Relaxed crystal structures

LaGaTe2 (Cmcm), relaxed in r2SCANh:
{"group": "Cmcm", "cell": {"a": 4.51, "b": 26.491, "c": 4.452}, "sites": [["La", "4c", 0, 0.3293, 0.25], ["Ga", "4c", 0, 0.0189, 0.25], ["Te", "4c", 0, 0.2025, 0.25], ["Te", "4c", 0, 0.5804, 0.25]]}

Sb3AsTe6 (P21/m), relaxed in r2SCAN:
{"group": "P2_1/m", "cell": {"a": 12.846, "b": 4.209, "c": 13.775, "beta": 108.38}, "sites": [["Sb", "2e", 0.066, 0.25, 0.3328], ["Sb", "2e", 0.4284, 0.25, 0.864], ["Sb", "2e", 0.6438, 0.25, 0.5607], ["As", "2e", 0.8212, 0.25, 0.0607], ["Te", "2e", 0.0335, 0.25, 0.8815], ["Te", "2e", 0.2549, 0.25, 0.2709], ["Te", "2e", 0.3835, 0.25, 0.0528], ["Te", "2e", 0.4317, 0.25, 0.6068], ["Te", "2e", 0.7503, 0.25, 0.2198], ["Te", "2e", 0.8682, 0.25, 0.5159]]}

Sb3AsTe6 (R3m), relaxed in r2SCAN:
{"group": "R3m", "cell": {"a": 4.245, "c": 63.312}, "sites": [["Te", "3a", 0, 0, 0], ["Sb", "3a", 0, 0, 0.6938], ["Te", "3a", 0, 0, 0.3923], ["Sb", "3a", 0, 0, 0.0907], ["Te", "3a", 0, 0, 0.7845], ["Te", "3a", 0, 0, 0.5038], ["Sb", "3a", 0, 0, 0.1978], ["Te", "3a", 0, 0, 0.8962], ["As", "3a", 0, 0, 0.5912], ["Te", "3a", 0, 0, 0.2815]]}
